Relaxed structures: K3TaSe2Po2

In K3TaSe2Po2, one Po atom in 8 was replaced by Te or I. All runs used one cell of 32 atoms, in which the atoms and the lattice relaxed.

K3TaSe2Po2 (Fmm2), relaxed in HSE06:
{"group": "Fmm2", "cell": {"a": 11.257, "b": 12.557, "c": 8.741}, "sites": [["K", "4a", 0, 0, 0.0042], ["K", "8b", 0.25, 0.25, 0.4049], ["Po", "8c", 0, 0.1806, 0.6552], ["Se", "8d", 0.1714, 0, 0.3225], ["Ta", "4a", 0, 0, 0.4801]]}

Te substituting for Po in K3TaSe2Po2 (Fmm2), 1 in 8, relaxed in PBEsol:
32
Lattice="-11.0494 0 0 5.5247 -6.134 -8.5186 -5.5247 -6.1416 8.5241" pbc="T T T"
Se -3.591 -6.131 -5.824
Se 3.591 -6.131 -5.824
Ta -5.525 -6.131 -4.445
K 0 -6.141 -4.244
Po 0 -10.017 -2.901
Po -5.525 -8.389 -2.909
Po -5.525 -3.872 -2.91
Te 0 -2.197 -2.935
Se -9.117 -6.143 -1.558
Se -1.933 -6.143 -1.558
K -8.285 -9.208 -0.755
K -2.764 -9.208 -0.755
K -8.327 -3.056 -0.802
K -2.723 -3.056 -0.802
Ta 0 -6.144 -0.178
K -5.525 -6.124 0.022
K 0 -0.016 -0.003
Po -5.525 -2.279 1.328
Po -5.525 -10.029 1.358
Po -11.049 -8.4 1.363
Po -11.049 -3.882 1.353
Se -7.455 -6.149 2.717
Se -3.595 -6.149 2.717
K -8.261 -9.209 3.524
K -2.788 -9.209 3.524
K -8.285 -3.072 3.491
K -2.765 -3.072 3.491
Ta -5.525 -6.155 4.1
K -11.049 -6.141 4.272
Se -12.982 -6.139 6.956
Se -9.117 -6.139 6.956
Ta -11.049 -6.149 8.335

Te substituting for Po in K3TaSe2Po2 (Fmm2), 1 in 8, relaxed in r2SCAN:
32
Lattice="-11.1537 0 0 5.5768 -6.237 -8.6843 -5.5768 -6.2385 8.6853" pbc="T T T"
Se -3.64 -6.235 -5.902
Se 3.64 -6.235 -5.902
Ta -5.577 -6.235 -4.521
K 0 -6.252 -4.314
Po 0 -10.209 -2.978
Po -5.577 -8.503 -2.983
Po -5.577 -3.963 -2.986
Te 0 -2.211 -3.007
Se -9.218 -6.24 -1.557
Se -1.936 -6.24 -1.557
K -8.405 -3.103 -0.852
K -2.749 -3.103 -0.852
K -8.363 -9.356 -0.802
K -2.791 -9.356 -0.802
Ta 0 -6.24 -0.175
K -5.577 -6.218 0.037
K -11.154 -0.017 0.013
Po -5.577 -2.291 1.333
Po -5.577 -10.221 1.366
Po -11.154 -8.506 1.367
Po -11.154 -3.966 1.356
Se -7.51 -6.249 2.804
Se -3.643 -6.249 2.804
K -8.363 -3.123 3.525
K -2.79 -3.123 3.525
K -8.34 -9.361 3.558
K -2.814 -9.361 3.558
Ta -5.577 -6.253 4.188
K -11.154 -6.239 4.366
Se -13.088 -6.234 7.124
Se -9.219 -6.234 7.124
Ta -11.154 -6.247 8.504

I substituting for Po in K3TaSe2Po2 (Fmm2), 1 in 8, spin-polarized, relaxed in PBEsol:
32
Lattice="-11.0399 0 0 5.52 -6.3878 -8.7254 -5.52 -5.8799 8.3603" pbc="T T T"
Se -3.584 -6.256 -6.001
Se 3.584 -6.256 -6.001
Ta -5.52 -6.232 -4.629
K 0 -6.532 -4.432
Po 0 -10.159 -3.25
Po -5.52 -8.5 -3.117
Po -5.52 -3.968 -3.081
I 0 -2.175 -2.855
Se -9.109 -6.077 -1.774
Se -1.931 -6.077 -1.774
K -8.379 -9.226 -1.046
K -2.661 -9.226 -1.046
K -8.176 -3.108 -0.812
K -2.864 -3.108 -0.812
Ta 0 -6.066 -0.386
K -5.52 -6.288 -0.221
K -11.04 -0.044 0.052
Po -5.52 -10.009 1.031
Po -11.04 -8.32 1.148
Po -11.04 -3.812 1.173
Po -5.52 -2.244 1.343
Se -7.498 -6.011 2.443
Se -3.542 -6.011 2.443
K -8.174 -9.131 3.252
K -2.866 -9.131 3.252
K -8.362 -2.998 3.434
K -2.678 -2.998 3.434
Ta -5.52 -5.937 3.752
K -11.04 -6.109 4.099
Se -12.98 -5.885 6.804
Se -9.1 -5.885 6.804
Ta -11.04 -5.866 8.178

I substituting for Po in K3TaSe2Po2 (Fmm2), 1 in 8, spin-polarized, relaxed in r2SCAN:
32
Lattice="-11.1578 0 0 5.5789 -6.3821 -8.8234 -5.5789 -6.0748 8.6008" pbc="T T T"
K -5.579 -6.376 -8.761
Se -3.643 -6.31 -6.009
Se 3.643 -6.31 -6.009
Ta -5.579 -6.292 -4.632
K 0 -6.571 -4.423
Po 0 -10.28 -3.172
Po -5.579 -8.566 -3.114
Po -5.579 -4.012 -3.094
I 0 -2.167 -2.916
Se -9.227 -6.176 -1.689
Se -1.931 -6.176 -1.689
K -8.442 -9.354 -0.993
K -2.716 -9.354 -0.993
K -8.302 -3.139 -0.828
K -2.856 -3.139 -0.828
Ta 0 -6.169 -0.298
K -5.579 -6.335 -0.127
Po -5.579 -10.199 1.179
Po -11.158 -8.431 1.238
Po -11.158 -3.896 1.246
Po -5.579 -2.272 1.343
Se -7.576 -6.16 2.604
Se -3.582 -6.16 2.604
K -8.3 -9.305 3.384
K -2.858 -9.305 3.384
K -8.406 -3.087 3.511
K -2.751 -3.087 3.511
Ta -5.579 -6.09 3.9
K -11.158 -6.202 4.266
Se -13.097 -6.084 7.05
Se -9.219 -6.084 7.05
Ta -11.158 -6.073 8.43
